Relaxed surfaces of V3B2 (P4/mbm)

Miller indices refer to the conventional cell with roughly a = 5.7 Å, c = 3.0 Å. A slab's termination, or an adsorbate's site, needn't be the most stable one. Unless it was free, the lattice is the bulk crystal's, which may come from another functional.

A (201) slab with V11 beyond the crystal's formula (18 B and 38 V atoms), relaxed in r2SCAN:
56
Lattice="5.701 0 0 0 8.2863 0 0 0 28.4471" pbc="T T F"
V 2.579 6.323 8.661
V 3.912 4.71 8.844
V 4.605 0.577 8.865
V 2.832 2.343 9.064
V 5.533 6.575 9.071
V 1.842 0.051 9.436
V 0.96 4.134 9.387
B 0.652 1.932 9.505
B 3.476 0.865 10.686
B 5.079 5.006 10.67
V 4.687 2.775 10.848
V 3.884 6.919 10.884
V 5.679 0.434 11.105
V 2.835 4.593 11.078
V 1.847 2.234 11.414
V 1.02 6.376 11.401
B 2.208 0.002 11.6
B 0.642 4.151 11.572
B 3.479 3.062 12.733
B 5.077 7.202 12.74
V 3.868 0.837 12.904
V 4.689 4.972 12.893
V 5.697 2.625 13.188
V 2.851 6.762 13.189
V 1.014 0.279 13.487
V 1.839 4.416 13.479
B 0.634 6.328 13.642
B 2.219 2.191 13.65
B 5.067 1.101 14.805
B 3.482 5.238 14.797
V 3.862 3.013 14.968
V 4.687 7.15 14.96
V 2.851 0.667 15.259
V 0.004 4.804 15.259
V 1.833 6.592 15.543
V 1.012 2.457 15.554
B 0.625 0.227 15.707
B 2.222 4.367 15.714
B 3.493 7.427 16.847
B 5.059 3.278 16.875
V 4.681 1.053 17.046
V 3.854 5.195 17.033
V 0.022 6.995 17.342
V 2.866 2.836 17.369
V 1.817 0.51 17.563
V 1.014 4.654 17.599
B 0.622 2.423 17.777
B 2.225 6.564 17.762
B 5.049 5.497 18.942
V 3.859 7.378 19.012
V 4.741 3.295 19.06
V 0.168 0.854 19.376
V 2.869 5.086 19.383
V 1.789 2.719 19.603
V 1.096 6.852 19.582
V 3.122 1.106 19.786

A (201) slab with V6 beyond the crystal's formula (20 B and 36 V atoms), relaxed in r2SCAN:
56
Lattice="5.701 0 0 0 8.2863 0 0 0 25.4964" pbc="T T F"
V 3.819 0.469 7.426
V 4.732 4.613 7.426
V 5.678 2.169 7.602
V 2.874 6.312 7.602
V 1.894 3.969 7.937
V 0.956 8.112 7.937
B 2.14 1.721 8.051
B 0.711 5.864 8.051
B 5.058 0.65 9.196
B 3.494 4.793 9.196
V 3.842 2.561 9.371
V 4.709 6.704 9.371
V 2.849 0.219 9.619
V 0.001 4.362 9.619
V 0.99 2.02 9.937
V 1.861 6.164 9.937
B 2.212 3.936 10.115
B 0.639 8.079 10.115
B 5.067 2.84 11.259
B 3.485 6.983 11.259
V 4.683 0.612 11.423
V 3.868 4.755 11.423
V 2.85 2.402 11.713
V 0 6.545 11.713
V 1.836 0.057 12.011
V 1.014 4.2 12.011
B 0.629 1.969 12.175
B 2.222 6.113 12.175
B 3.479 0.875 13.321
B 5.072 5.018 13.321
V 4.687 2.787 13.485
V 3.865 6.93 13.485
V 0 0.442 13.783
V 2.851 4.585 13.783
V 1.833 2.232 14.073
V 1.018 6.375 14.073
B 2.216 0.004 14.237
B 0.634 4.147 14.237
B 3.489 3.051 15.382
B 5.062 7.194 15.382
V 3.84 0.824 15.559
V 4.711 4.967 15.559
V 5.7 2.625 15.877
V 2.852 6.768 15.877
V 0.992 0.284 16.125
V 1.859 4.427 16.125
B 2.207 2.194 16.301
B 0.643 6.337 16.301
B 4.99 1.124 17.445
B 3.561 5.267 17.445
V 3.807 3.018 17.56
V 4.745 7.161 17.56
V 2.827 0.675 17.895
V 0.023 4.818 17.895
V 0.969 2.375 18.07
V 1.882 6.518 18.07

A (201) slab with V28 beyond the crystal's formula (32 B and 76 V atoms), relaxed in r2SCAN:
108
Lattice="8.2863 0 0 0 11.4021 0 0 0 29.0404" pbc="T T F"
V 0.07 5.386 8.991
V 4.221 8.865 8.988
V 6.527 6.906 9.143
V 2.381 7.343 9.145
V 6.763 1.023 9.209
V 2.616 1.83 9.21
V 4.326 0.092 9.398
V 0.184 2.758 9.401
V 4.304 5.797 9.377
V 0.165 8.448 9.374
V 6.228 3.816 9.677
V 1.88 4.741 9.727
V 6.021 9.508 9.722
V 2.093 10.437 9.672
B 2.84 0.641 10.982
B 6.982 2.212 10.984
B 2.802 6.324 11.005
B 6.945 7.926 11.004
V 4.781 1.791 11.149
V 0.636 1.063 11.151
V 0.566 6.741 11.182
V 4.709 7.509 11.182
V 2.421 2.859 11.381
V 6.527 5.691 11.361
V 2.387 8.56 11.356
V 6.567 11.396 11.375
V 0.046 3.869 11.7
V 4.194 4.716 11.725
V 0.052 9.532 11.721
V 4.19 10.387 11.697
B 6.091 3.492 11.856
B 1.951 5.068 11.904
B 6.096 9.183 11.899
B 1.949 10.761 11.851
B 5.03 0.625 13.029
B 0.884 2.229 13.032
B 5.022 6.327 13.043
B 0.881 7.921 13.041
V 2.803 1.015 13.19
V 6.946 1.841 13.189
V 2.788 6.713 13.21
V 6.932 7.534 13.211
V 0.445 0.003 13.478
V 4.587 2.85 13.481
V 0.431 5.705 13.497
V 4.576 8.545 13.494
V 2.235 3.865 13.783
V 6.376 4.683 13.78
V 2.238 9.567 13.772
V 6.382 10.389 13.775
B 0.003 3.483 13.941
B 4.147 5.066 13.948
B 0.01 9.184 13.938
B 4.153 10.772 13.932
B 7.204 0.635 15.092
B 3.062 2.218 15.099
B 7.198 6.331 15.108
B 3.055 7.919 15.102
V 4.975 1.018 15.26
V 0.83 1.836 15.257
V 4.969 6.714 15.265
V 0.827 7.536 15.268
V 6.775 8.559 15.546
V 2.634 11.398 15.544
V 6.765 2.851 15.559
V 2.62 5.698 15.562
V 4.419 9.569 15.829
V 0.277 10.39 15.83
V 4.406 3.86 15.851
V 0.262 4.686 15.85
B 2.181 3.472 16.008
B 6.321 5.076 16.011
B 2.184 9.182 15.999
B 6.329 10.776 15.998
B 1.114 0.633 17.136
B 5.255 7.92 17.141
B 5.26 2.209 17.185
B 1.116 6.342 17.189
V 7.157 0.985 17.315
V 3.019 1.832 17.34
V 7.161 6.716 17.344
V 3.013 7.571 17.319
V 4.824 0.01 17.679
V 0.644 2.842 17.66
V 4.785 5.707 17.665
V 0.678 8.543 17.685
V 6.571 3.91 17.891
V 2.429 4.638 17.89
V 6.642 9.594 17.858
V 2.499 10.362 17.858
B 4.406 9.178 18.036
B 0.263 10.779 18.035
B 4.369 3.489 18.057
B 0.225 5.061 18.058
V 1.185 0.96 19.314
V 5.33 7.595 19.318
V 5.123 1.885 19.363
V 0.972 6.666 19.368
V 2.881 2.943 19.639
V 7.026 5.609 19.642
V 2.9 8.655 19.667
V 7.047 11.306 19.663
V 0.449 3.871 19.83
V 4.589 4.678 19.831
V 0.684 9.76 19.896
V 4.824 10.197 19.897
V 2.995 0.315 20.049
V 7.13 8.238 20.052

A (201) slab with V15 beyond the crystal's formula (38 B and 72 V atoms), relaxed in r2SCAN:
110
Lattice="5.701 0 0 0 16.5725 0 0 0 25.4964" pbc="T T F"
V 3.822 0.368 7.44
V 4.736 4.628 7.431
V 3.841 8.73 7.423
V 4.796 12.978 7.513
V 0.004 2.124 7.584
V 2.884 6.32 7.6
V 5.686 10.484 7.595
V 2.877 14.617 7.645
V 1.904 3.97 7.937
V 0.967 8.102 7.935
V 1.946 12.146 7.934
V 0.998 16.472 7.936
B 0.717 5.861 8.049
B 2.156 1.733 8.057
B 2.154 9.984 8.054
B 5.054 0.654 9.196
B 3.499 4.795 9.196
B 5.071 8.937 9.188
B 3.484 13.078 9.209
V 3.849 2.562 9.366
V 4.719 6.703 9.37
V 3.857 10.855 9.359
V 4.631 15.012 9.386
V 2.836 0.229 9.639
V 0.006 4.359 9.615
V 2.861 8.501 9.617
V 0.013 12.662 9.614
V 0.993 2.018 9.943
V 1.864 6.161 9.937
V 1 10.301 9.941
V 1.861 14.456 9.941
B 2.217 3.934 10.114
B 0.648 8.079 10.112
B 2.213 12.221 10.11
B 0.623 16.338 10.096
B 5.066 2.841 11.258
B 3.492 6.983 11.259
B 5.071 11.128 11.258
B 3.473 15.274 11.274
V 4.68 0.616 11.426
V 3.873 4.756 11.422
V 4.692 8.898 11.421
V 3.863 13.048 11.422
V 2.851 2.404 11.714
V 0.007 6.543 11.71
V 2.856 10.689 11.714
V 5.693 14.836 11.721
V 1.824 0.058 12.013
V 1.018 4.2 12.011
V 1.843 8.343 12.006
V 1.013 12.486 12.011
B 0.626 1.97 12.176
B 2.228 6.111 12.174
B 0.633 10.256 12.173
B 2.212 14.398 12.174
B 3.473 0.876 13.323
B 5.075 5.017 13.32
B 3.489 9.161 13.323
B 5.068 13.304 13.323
V 4.683 2.787 13.486
V 3.877 6.929 13.483
V 4.688 11.074 13.485
V 3.858 15.217 13.491
V 5.694 0.444 13.787
V 2.85 4.584 13.782
V 0.008 8.724 13.775
V 2.845 12.871 13.782
V 1.828 2.232 14.074
V 1.021 6.372 14.07
V 1.838 10.512 14.074
V 1.009 14.662 14.076
B 2.209 0.004 14.237
B 0.635 4.146 14.238
B 2.228 8.286 14.222
B 0.63 12.432 14.238
B 3.484 3.053 15.382
B 5.078 7.222 15.4
B 3.488 11.339 15.386
B 5.053 15.481 15.384
V 3.837 0.827 15.559
V 4.708 4.969 15.553
V 3.84 9.104 15.556
V 4.701 13.259 15.555
V 5.695 2.629 15.881
V 2.865 6.758 15.857
V 5.688 10.897 15.882
V 2.84 15.059 15.88
V 0.982 0.284 16.126
V 1.852 4.426 16.13
V 1.07 8.548 16.111
V 1.844 12.705 16.138
B 2.202 2.193 16.3
B 0.647 6.333 16.3
B 2.217 10.482 16.287
B 0.63 14.623 16.309
B 4.984 1.126 17.447
B 3.545 5.254 17.44
B 3.547 13.576 17.442
V 3.797 3.017 17.56
V 4.703 7.088 17.56
V 3.755 11.413 17.562
V 4.734 15.458 17.562
V 2.817 0.668 17.896
V 5.697 4.864 17.912
V 2.824 8.943 17.851
V 0.015 13.076 17.902
V 0.905 10.582 17.983
V 0.965 2.36 18.066
V 1.879 6.619 18.057
V 1.86 14.829 18.074

A (201) slab with V15 beyond the crystal's formula (38 B and 72 V atoms), relaxed in r2SCAN:
110
Lattice="8.2863 0 0 0 11.4021 0 0 0 25.4964" pbc="T T F"
V 0.393 1.844 7.433
V 4.653 6.724 7.414
V 0.393 7.605 7.436
V 4.847 0.74 7.571
V 6.346 2.824 7.587
V 2.177 5.718 7.59
V 6.307 8.561 7.646
V 2.154 11.4 7.594
V 3.961 3.825 7.942
V 8.107 4.726 7.94
V 3.866 9.426 7.936
V 8.175 10.424 7.921
B 1.716 3.544 8.036
B 5.855 4.99 8.047
B 1.703 9.249 8.058
B 0.663 0.635 9.199
B 4.806 2.203 9.181
B 0.648 6.345 9.183
B 4.793 7.909 9.21
V 2.571 1.838 9.348
V 6.739 1.046 9.404
V 6.701 6.705 9.354
V 2.562 7.554 9.37
V 0.227 2.855 9.627
V 4.361 5.696 9.619
V 0.22 8.557 9.627
V 4.369 11.384 9.63
V 6.165 3.847 9.944
V 2.021 4.708 9.927
V 6.165 9.537 9.934
V 2.008 10.4 9.951
B 3.939 3.479 10.106
B 8.078 5.067 10.11
B 3.932 9.185 10.116
B 8.053 10.767 10.098
B 2.84 0.635 11.257
B 6.989 2.223 11.273
B 2.84 6.332 11.259
B 6.985 7.917 11.261
V 0.617 1.016 11.422
V 4.761 1.834 11.424
V 0.612 6.716 11.423
V 4.76 7.532 11.42
V 6.548 0.001 11.719
V 2.406 2.848 11.708
V 6.545 5.701 11.713
V 2.401 8.548 11.717
V 0.058 3.867 12.007
V 4.201 4.684 12.011
V 0.056 9.569 12.011
V 4.198 10.385 12.015
B 6.111 3.481 12.179
B 1.971 5.069 12.172
B 6.113 9.181 12.169
B 1.969 10.774 12.174
B 5.016 0.632 13.325
B 0.877 2.22 13.317
B 5.018 6.33 13.322
B 0.874 7.922 13.327
V 2.786 1.017 13.485
V 6.929 1.834 13.489
V 2.789 6.718 13.481
V 6.932 7.534 13.485
V 0.443 0 13.783
V 4.581 2.853 13.788
V 0.44 5.7 13.777
V 4.586 8.555 13.779
V 2.226 3.867 14.072
V 6.37 4.685 14.074
V 2.227 9.571 14.076
V 6.376 10.387 14.074
B 8.285 3.478 14.223
B 4.147 5.066 14.239
B 0.003 9.186 14.235
B 4.147 10.771 14.238
B 7.196 0.634 15.386
B 3.049 2.222 15.391
B 7.221 6.336 15.399
B 3.055 7.918 15.381
V 4.979 6.703 15.546
V 4.966 0.993 15.569
V 0.823 1.854 15.553
V 0.822 7.566 15.562
V 2.626 0.005 15.878
V 6.76 2.846 15.869
V 2.619 5.72 15.866
V 6.768 8.546 15.87
V 4.416 3.863 16.148
V 0.248 4.655 16.092
V 4.425 9.549 16.126
V 0.286 10.399 16.143
B 2.182 3.498 16.315
B 6.324 5.066 16.297
B 2.195 9.194 16.286
B 6.34 10.758 16.313
B 1.132 0.711 17.449
B 5.284 7.854 17.439
B 5.272 2.157 17.461
V 7.167 0.975 17.556
V 3.026 1.876 17.554
V 7.098 6.679 17.575
V 3.121 7.678 17.56
V 0.681 8.542 17.85
V 0.641 2.877 17.909
V 2.14 4.961 17.925
V 4.833 5.704 17.902
V 4.81 11.385 17.906
V 6.594 3.857 18.063
V 6.594 9.498 18.06
V 2.334 10.379 18.082

A (201) slab with V28 beyond the crystal's formula (32 B and 76 V atoms), relaxed in r2SCAN:
108
Lattice="5.701 0 0 0 16.5725 0 0 0 29.0404" pbc="T T F"
V 0.299 0.157 8.973
V 2.494 12.432 9.001
V 4.003 2.572 9.147
V 3.926 10.648 9.149
V 4.489 14.848 9.109
V 4.527 6.907 9.19
V 3.014 0.238 9.37
V 5.502 4.329 9.366
V 2.738 8.332 9.426
V 5.55 12.573 9.36
V 0.936 1.945 9.684
V 2.197 5.574 9.746
V 1.002 10.372 9.681
V 1.829 14.41 9.688
B 5.069 2.829 11.006
B 3.475 6.941 11.009
B 5.061 11.091 10.973
B 3.456 15.25 10.975
V 4.654 0.606 11.173
V 3.946 4.752 11.211
V 4.631 8.875 11.156
V 3.874 13.016 11.183
V 0.027 6.545 11.316
V 2.854 2.423 11.368
V 2.824 10.679 11.369
V 5.681 14.829 11.361
V 1.83 0.06 11.696
V 0.991 4.199 11.728
V 1.858 8.316 11.728
V 1.009 12.476 11.691
B 0.639 1.967 11.889
B 2.222 6.068 11.889
B 0.63 10.22 11.854
B 2.194 14.396 11.876
B 3.469 0.886 13.03
B 3.474 9.167 13.032
B 5.072 13.312 13.03
B 5.085 5.033 13.057
V 4.683 2.795 13.208
V 3.874 6.938 13.189
V 4.688 11.075 13.191
V 3.862 15.226 13.196
V 5.694 0.439 13.487
V 2.86 4.583 13.508
V 5.694 8.725 13.481
V 2.849 12.866 13.484
V 1.834 2.238 13.786
V 1.019 6.379 13.769
V 1.833 10.521 13.773
V 1.011 14.664 13.774
B 2.213 0.008 13.938
B 0.636 4.153 13.946
B 2.221 8.292 13.938
B 0.631 12.433 13.94
B 3.48 3.059 15.102
B 5.065 7.198 15.094
B 3.488 11.343 15.102
B 5.07 15.49 15.101
V 3.868 0.831 15.267
V 4.683 4.972 15.271
V 3.867 9.113 15.255
V 4.69 13.26 15.267
V 2.841 6.768 15.532
V 0.007 2.626 15.56
V 0.007 10.913 15.554
V 2.852 15.058 15.557
V 1.013 0.276 15.849
V 1.018 8.556 15.832
V 1.839 12.698 15.844
V 1.827 4.413 15.852
B 2.227 2.184 16.008
B 0.616 6.318 15.983
B 2.232 10.465 16.01
B 0.629 14.612 16.01
B 5.071 1.131 17.186
B 3.479 5.283 17.151
B 5.062 9.385 17.151
B 3.507 13.527 17.164
V 3.843 3.036 17.313
V 4.71 7.152 17.313
V 3.871 11.291 17.344
V 4.692 15.448 17.349
V 2.878 0.672 17.672
V 5.674 4.806 17.725
V 2.847 8.928 17.673
V 0.02 13.095 17.68
V 1.755 6.599 17.83
V 1.07 2.476 17.884
V 1.047 10.745 17.868
V 1.827 14.908 17.857
B 2.226 4.41 18.031
B 0.632 8.523 18.035
B 0.64 0.26 18.068
B 2.245 12.674 18.065
V 3.504 5.778 19.294
V 4.699 0.979 19.36
V 4.765 9.406 19.357
V 3.872 13.513 19.352
V 2.963 3.019 19.614
V 0.199 7.023 19.675
V 2.687 11.114 19.67
V 0.151 15.351 19.68
V 1.775 0.704 19.891
V 1.174 4.444 19.85
V 1.698 8.779 19.893
V 1.212 13.076 19.931
V 3.207 15.492 20.04
V 5.402 11.194 20.067

A (201) slab with V3 beyond the crystal's formula (22 B and 36 V atoms), relaxed in r2SCAN:
58
Lattice="5.701 0 0 0 8.2863 0 0 0 25.8199" pbc="T T F"
B 3.482 4.816 7.362
V 3.877 2.635 7.556
V 4.606 6.679 7.555
V 5.63 4.356 7.705
V 2.816 0.192 7.756
V 0.987 1.974 8.106
B 2.19 3.925 8.072
V 1.876 6.154 8.12
B 0.661 8.024 8.178
B 5.075 2.839 9.352
B 3.479 6.99 9.37
V 4.698 0.604 9.519
V 3.853 4.742 9.568
V 2.847 2.401 9.769
V 5.684 6.536 9.782
V 1.844 0.052 10.097
V 1.017 4.201 10.089
B 0.639 1.971 10.274
B 2.209 6.111 10.283
B 3.481 0.88 11.416
B 5.074 5.022 11.426
V 4.686 2.793 11.577
V 3.864 6.939 11.588
V 5.694 0.442 11.871
V 2.849 4.585 11.884
V 1.839 2.235 12.171
V 1.011 6.382 12.171
B 2.216 0.011 12.336
B 0.632 4.145 12.332
B 3.485 3.054 13.484
B 5.069 7.206 13.488
V 3.862 0.83 13.649
V 4.69 4.97 13.649
V 0.007 2.623 13.949
V 2.852 6.767 13.936
V 1.015 0.272 14.243
V 1.837 4.412 14.232
B 2.22 2.185 14.404
B 0.627 6.33 14.394
B 5.062 1.094 15.546
B 3.492 5.24 15.537
V 3.857 3.013 15.723
V 4.684 7.15 15.731
V 0.017 4.815 16.038
V 2.854 0.664 16.051
V 1.004 2.461 16.3
V 1.848 6.609 16.252
B 2.222 4.361 16.45
B 0.626 0.226 16.468
B 5.04 3.327 17.642
V 4.714 1.091 17.714
V 3.825 5.197 17.7
B 3.511 7.426 17.747
V 2.885 2.873 18.064
V 0.071 6.995 18.115
V 1.824 0.43 18.264
V 1.095 4.672 18.265
B 2.219 6.535 18.458

A (201) slab with V12 beyond the crystal's formula (40 B and 72 V atoms), relaxed in r2SCAN:
112
Lattice="5.701 0 0 0 16.5725 0 0 0 25.8199" pbc="T T F"
B 5.053 15.036 7.369
V 3.998 0.342 7.554
V 4.751 4.474 7.602
V 3.824 8.774 7.596
V 4.654 12.874 7.56
V 2.851 6.264 7.745
V 2.905 14.631 7.71
V 0.015 2.201 7.806
V 0.003 10.431 7.752
V 1.862 4.042 8.095
V 0.963 8.107 8.106
V 1.856 12.235 8.107
B 0.644 14.163 8.087
V 0.936 16.355 8.099
B 0.697 5.868 8.215
B 2.143 10.005 8.211
B 5.073 0.663 9.377
B 3.504 4.793 9.355
B 5.061 8.937 9.36
B 3.464 13.09 9.351
V 3.912 2.574 9.537
V 4.708 6.701 9.524
V 3.841 10.853 9.52
V 4.685 14.996 9.567
V 2.856 0.225 9.757
V 0.013 4.364 9.801
V 2.851 8.501 9.778
V 5.697 12.646 9.767
V 0.995 2.019 10.114
V 1.861 6.158 10.105
V 0.99 10.3 10.107
V 1.826 14.455 10.089
B 2.228 3.907 10.257
B 0.64 8.074 10.279
B 2.202 12.221 10.276
B 0.64 16.363 10.276
B 5.073 2.841 11.433
B 3.486 6.982 11.42
B 5.066 11.129 11.419
B 3.474 15.274 11.421
V 4.685 0.617 11.584
V 3.868 4.755 11.586
V 4.684 8.898 11.585
V 3.862 13.043 11.578
V 2.857 2.404 11.877
V 5.7 6.546 11.874
V 2.852 10.689 11.874
V 5.699 14.834 11.884
V 1.839 0.056 12.171
V 1.021 4.201 12.171
V 1.837 8.342 12.173
V 1.011 12.484 12.173
B 0.633 1.969 12.337
B 2.222 6.112 12.337
B 0.632 10.257 12.338
B 2.217 14.396 12.331
B 3.479 0.875 13.483
B 5.068 5.019 13.483
B 3.484 9.163 13.489
B 5.069 13.303 13.482
V 4.68 2.786 13.649
V 3.862 6.932 13.649
V 4.69 11.076 13.647
V 3.864 15.218 13.647
V 0.001 0.441 13.946
V 2.844 4.584 13.943
V 0.002 8.726 13.936
V 2.849 12.871 13.946
V 1.833 2.233 14.234
V 1.016 6.37 14.236
V 1.839 10.517 14.242
V 1.017 14.662 14.235
B 2.215 0.005 14.4
B 0.628 4.146 14.387
B 2.227 8.286 14.399
B 0.635 12.431 14.401
B 5.061 7.197 15.544
B 3.499 11.339 15.543
B 5.061 15.486 15.541
B 3.473 3.08 15.563
V 3.84 0.829 15.715
V 4.706 4.968 15.706
V 3.875 9.105 15.731
V 4.711 13.26 15.713
V 5.688 2.624 16.019
V 2.85 15.059 16.041
V 2.845 6.762 16.063
V 0.004 10.914 16.053
V 0.993 0.287 16.296
V 1.789 4.413 16.283
V 1.016 8.563 16.253
V 1.86 12.707 16.3
B 0.628 6.324 16.443
B 2.197 2.195 16.465
B 2.237 10.47 16.469
B 0.64 14.622 16.459
B 5.004 1.12 17.605
B 3.558 13.555 17.609
V 3.839 2.945 17.725
V 4.765 7.205 17.721
B 5.057 9.397 17.733
V 3.845 11.325 17.713
V 4.738 15.453 17.714
V 5.686 4.786 18.014
V 2.85 0.723 18.075
V 2.796 8.929 18.11
V 5.698 13.129 18.068
V 0.95 2.514 18.218
V 1.877 14.786 18.224
V 1.703 6.645 18.266
V 1.047 10.686 18.26
B 0.648 8.524 18.451

A (201) slab with V23 beyond the crystal's formula (34 B and 74 V atoms), relaxed in r2SCAN:
108
Lattice="5.701 0 0 0 16.5725 0 0 0 28.4471" pbc="T T F"
V 2.575 14.752 8.657
V 4.524 0.521 8.849
V 3.929 12.985 8.842
V 4.725 8.819 8.906
V 3.814 4.838 8.989
V 2.845 10.592 9.049
V 2.955 2.403 9.098
V 0.016 6.464 9.138
V 5.54 14.87 9.065
V 1.895 0.012 9.407
V 1.858 8.372 9.405
V 0.983 12.441 9.371
V 0.783 3.844 9.47
B 0.69 10.218 9.501
B 3.475 0.878 10.705
B 5.055 4.992 10.715
B 3.502 9.135 10.662
B 5.09 13.294 10.651
V 4.712 11.056 10.819
V 4.603 2.803 10.902
V 3.919 6.922 10.868
V 3.89 15.224 10.879
V 2.851 12.881 11.04
V 5.689 0.469 11.073
V 2.81 4.587 11.096
V 0.017 8.711 11.094
V 0.984 6.359 11.427
V 1.868 10.513 11.394
V 1.018 14.679 11.385
V 1.85 2.246 11.451
B 2.205 0.016 11.595
B 0.607 4.115 11.618
B 2.226 8.254 11.565
B 0.659 12.441 11.55
B 3.496 11.347 12.706
B 5.08 15.501 12.727
B 3.462 3.07 12.779
B 5.073 7.201 12.752
V 3.862 0.838 12.916
V 4.67 4.979 12.924
V 3.872 9.116 12.889
V 4.701 13.261 12.869
V 5.68 2.622 13.23
V 2.849 6.764 13.201
V 0.01 10.908 13.16
V 2.859 15.053 13.179
V 1.853 12.705 13.447
V 1.007 0.28 13.49
V 1.819 4.418 13.512
V 1.025 8.561 13.476
B 2.233 10.475 13.627
B 0.641 14.621 13.623
B 2.203 2.192 13.67
B 0.625 6.329 13.661
B 5.06 1.094 14.824
B 3.468 5.241 14.82
B 5.076 9.386 14.786
B 3.498 13.523 14.777
V 3.882 11.297 14.935
V 3.848 3.011 15.001
V 4.676 7.154 14.971
V 4.694 15.435 14.957
V 2.852 8.951 15.246
V 0.021 13.093 15.217
V 2.842 0.663 15.269
V 5.691 4.807 15.287
V 1.031 10.736 15.523
V 1.839 14.877 15.531
V 1 2.454 15.578
V 1.829 6.599 15.558
B 0.621 0.214 15.72
B 2.205 4.368 15.741
B 0.628 8.514 15.695
B 2.239 12.645 15.669
B 5.094 11.6 16.829
B 5.042 3.275 16.897
B 3.475 7.461 16.882
B 3.496 15.699 16.852
V 4.717 9.357 17.02
V 3.851 13.469 16.996
V 4.683 1.036 17.062
V 3.833 5.202 17.053
V 2.85 2.834 17.407
V 5.684 7.004 17.353
V 2.891 11.128 17.351
V 0.012 15.246 17.375
V 1.098 12.913 17.545
V 1.811 0.491 17.568
V 0.989 4.659 17.628
V 1.782 8.793 17.579
B 0.646 10.723 17.732
B 2.226 14.837 17.742
B 0.611 2.421 17.796
B 2.199 6.58 17.786
B 5.011 5.497 18.946
V 3.843 7.343 19.042
V 4.918 11.871 18.977
V 3.806 15.704 19.04
V 4.718 3.274 19.076
V 5.685 9.251 19.309
V 2.746 13.312 19.349
V 0.161 0.845 19.382
V 2.856 5.123 19.398
V 0.976 6.896 19.541
V 1.887 10.877 19.458
V 1.772 2.73 19.606
V 1.178 15.194 19.598
V 3.126 0.963 19.79

A (201) slab with V23 beyond the crystal's formula (34 B and 74 V atoms), relaxed in r2SCAN:
108
Lattice="8.2863 0 0 0 11.4021 0 0 0 28.4471" pbc="T T F"
V 6.433 8.821 8.679
V 0.816 1.027 8.947
V 4.686 1.859 8.894
V 0.532 6.863 8.869
V 4.618 7.452 8.872
V 6.498 0.078 9.078
V 2.394 2.839 9.127
V 6.508 5.762 9.05
V 2.352 8.537 9.112
V 8.215 3.742 9.41
V 4.237 4.669 9.436
V 8.24 9.489 9.425
V 4.3 10.405 9.374
B 6.072 3.549 9.527
B 5.011 0.642 10.663
B 0.87 2.231 10.695
B 5.004 6.323 10.682
B 0.858 7.91 10.707
V 6.929 1.844 10.825
V 2.805 1.067 10.857
V 2.775 6.763 10.853
V 6.923 7.505 10.895
V 0.466 0.008 11.072
V 4.585 2.862 11.117
V 0.425 5.692 11.05
V 4.6 8.563 11.072
V 2.235 3.843 11.435
V 6.369 4.694 11.436
V 2.245 9.532 11.417
V 6.382 10.395 11.387
B 0.008 3.5 11.589
B 4.114 5.073 11.582
B 0.001 9.183 11.6
B 4.134 10.766 11.552
B 7.209 0.628 12.72
B 3.064 2.223 12.749
B 7.209 6.327 12.748
B 3.068 7.923 12.739
V 4.986 1.011 12.888
V 0.838 1.833 12.891
V 4.97 6.713 12.907
V 0.839 7.529 12.907
V 2.631 -0.001 13.188
V 6.766 2.847 13.188
V 2.617 5.708 13.196
V 6.765 8.546 13.193
V 4.419 3.872 13.489
V 0.273 4.685 13.492
V 4.421 9.568 13.476
V 0.28 10.388 13.476
B 2.193 9.183 13.643
B 6.338 10.773 13.632
B 2.186 3.485 13.652
B 6.328 5.069 13.658
B 1.101 0.632 14.789
B 5.243 2.216 14.795
B 1.091 6.33 14.815
B 5.236 7.92 14.804
V 7.156 1.016 14.956
V 3.009 1.829 14.958
V 7.148 6.715 14.971
V 3.007 7.535 14.971
V 0.663 2.854 15.259
V 4.797 5.702 15.259
V 0.664 8.557 15.255
V 4.812 11.395 15.251
V 6.59 9.574 15.54
V 2.458 10.39 15.54
V 6.591 3.868 15.557
V 2.443 4.69 15.559
B 4.365 3.478 15.698
B 0.22 5.073 15.728
B 4.361 9.18 15.708
B 0.22 10.776 15.699
B 7.428 7.92 16.847
B 3.315 0.628 16.865
B 7.421 2.201 16.858
B 3.295 6.338 16.896
V 1.06 1.007 17.011
V 5.193 1.858 17.013
V 5.183 7.571 17.03
V 1.047 6.708 17.06
V 2.844 2.839 17.33
V 7.004 0.009 17.397
V 6.963 5.693 17.375
V 2.829 8.54 17.375
V 0.5 3.857 17.622
V 4.624 4.634 17.59
V 0.506 9.598 17.552
V 4.654 10.34 17.594
B 6.571 9.194 17.74
B 6.558 3.47 17.752
B 2.418 5.059 17.784
B 2.424 10.78 17.765
B 1.357 2.152 18.92
V 3.192 1.032 19.011
V 7.5 1.959 19.037
V 7.475 7.614 19.022
V 3.128 6.698 19.073
V 5.035 2.862 19.321
V 5.077 8.567 19.335
V 0.93 5.624 19.369
V 0.92 11.341 19.397
V 6.613 4.674 19.5
V 2.743 3.843 19.553
V 2.811 9.651 19.575
V 6.897 10.24 19.578
V 0.996 8.282 19.768
